Relaxed surfaces of Fe4CoAl (P4/mmm)

Miller indices refer to the conventional cell with roughly a = 2.9 Å, c = 8.4 Å. A slab's termination, or an adsorbate's site, needn't be the most stable one. Unless it was free, the lattice is the bulk crystal's, which may come from another functional.

A (001) slab (2 Al, 2 Co and 8 Fe atoms, net moment 25 μB), relaxed in r2SCAN with the first 4 atoms held:
12
Lattice="2.9471 0 0 0 2.9471 0 0 0 29.1468" pbc="T T F"
Fe 0 0 12.469
Al 1.474 1.474 13.872
Fe 0 0 15.275
Fe 1.474 1.474 16.617
Fe 0 0 7.074
Fe 1.474 1.474 8.39
Co 0 0 9.768
Fe 1.474 1.474 11.12
Co 0 0 17.972
Fe 1.474 1.474 19.335
Fe 0 0 20.71
Al 1.474 1.474 22.022

A (101) slab (4 Al, 4 Co and 16 Fe atoms, net moment 49.9 μB), relaxed in r2SCAN:
24
Lattice="2.9471 0 0 0 8.718 0 0 0 24.3164" pbc="T T F"
Fe 1.474 0.607 7.236
Fe 0 5.503 7.154
Al 1.474 3.433 7.702
Co 0 7.696 8.138
Fe 0 1.636 8.818
Fe 1.474 5.92 9.012
Fe 0 4.125 9.759
Fe 1.474 8.52 9.892
Al 1.474 2.36 10.74
Co 0 6.728 10.826
Fe 0 0.569 11.699
Fe 1.474 4.929 11.667
Fe 0 3.168 12.617
Fe 1.474 7.525 12.65
Co 0 5.726 13.491
Al 1.474 1.376 13.576
Fe 1.474 3.934 14.425
Fe 0 8.329 14.558
Fe 1.474 6.535 15.304
Fe 0 2.101 15.499
Co 0 4.759 16.178
Al 1.474 0.304 16.615
Fe 1.474 3.13 17.081
Fe 0 6.951 17.163

A (103) slab (6 Al, 6 Co and 24 Fe atoms, net moment 74.5 μB), relaxed in r2SCAN:
36
Lattice="2.9471 0 0 0 12.0617 0 0 0 24.215" pbc="T T F"
Al 1.474 3.863 6.825
Fe 0 1.804 6.993
Fe 0 5.894 7.096
Fe 1.474 11.834 7.142
Fe 1.474 7.836 7.207
Co 0 9.803 7.281
Fe 0 3.759 8.986
Al 1.474 1.737 9.06
Fe 1.474 5.72 9.108
Fe 0 11.746 9.053
Co 0 7.71 9.172
Fe 1.474 9.707 9.165
Fe 0 1.602 11.08
Fe 1.474 3.588 11.069
Co 0 5.569 11.117
Fe 0 9.59 11.141
Al 1.474 11.633 11.073
Fe 1.474 7.565 11.158
Fe 1.474 1.437 13.057
Co 0 3.433 13.098
Fe 1.474 5.414 13.146
Fe 0 7.4 13.136
Al 1.474 9.431 13.142
Fe 0 11.474 13.074
Co 0 1.292 15.043
Fe 1.474 11.356 15.05
Fe 1.474 3.282 15.107
Fe 0 5.243 15.229
Al 1.474 7.265 15.155
Fe 0 9.317 15.162
Co 0 11.261 16.934
Fe 1.474 1.166 17.008
Fe 0 3.108 17.119
Fe 1.474 9.23 17.073
Fe 0 7.198 17.222
Al 1.474 5.139 17.39

A (001) slab (8 Al, 8 Co and 32 Fe atoms, net moment 100.2 μB), relaxed in r2SCAN:
48
Lattice="2.9471 0 0 0 11.7883 0 0 0 30.5495" pbc="T T F"
Al 1.474 7.294 7.145
Al 1.474 10.388 7.145
Fe 0 0.246 8.371
Fe 0 2.947 8.379
Fe 0 5.648 8.371
Fe 0 8.841 8.428
Fe 1.474 1.524 9.823
Fe 1.474 4.37 9.823
Fe 1.474 7.325 9.786
Fe 1.474 10.358 9.786
Co 0 0.017 11.147
Co 0 5.877 11.147
Co 0 8.841 11.129
Co 0 2.947 11.203
Fe 1.474 1.467 12.541
Fe 1.474 4.427 12.541
Fe 1.474 7.371 12.51
Fe 1.474 10.311 12.51
Fe 0 2.947 13.885
Fe 0 5.904 13.864
Fe 0 8.841 13.855
Fe 0 11.778 13.864
Al 1.474 1.47 15.277
Al 1.474 4.424 15.277
Al 1.474 7.364 15.273
Al 1.474 10.318 15.273
Fe 0 0.01 16.686
Fe 0 2.947 16.694
Fe 0 5.884 16.686
Fe 0 8.841 16.665
Fe 1.474 1.477 18.039
Fe 1.474 4.417 18.039
Fe 1.474 7.361 18.009
Fe 1.474 10.321 18.009
Co 0 8.841 19.347
Co 0 2.947 19.42
Co 0 5.911 19.402
Co 0 11.771 19.402
Fe 1.474 7.418 20.726
Fe 1.474 10.264 20.726
Fe 1.474 1.431 20.763
Fe 1.474 4.463 20.763
Fe 0 2.947 22.122
Fe 0 6.14 22.178
Fe 0 8.841 22.171
Fe 0 11.542 22.178
Al 1.474 1.4 23.405
Al 1.474 4.494 23.405
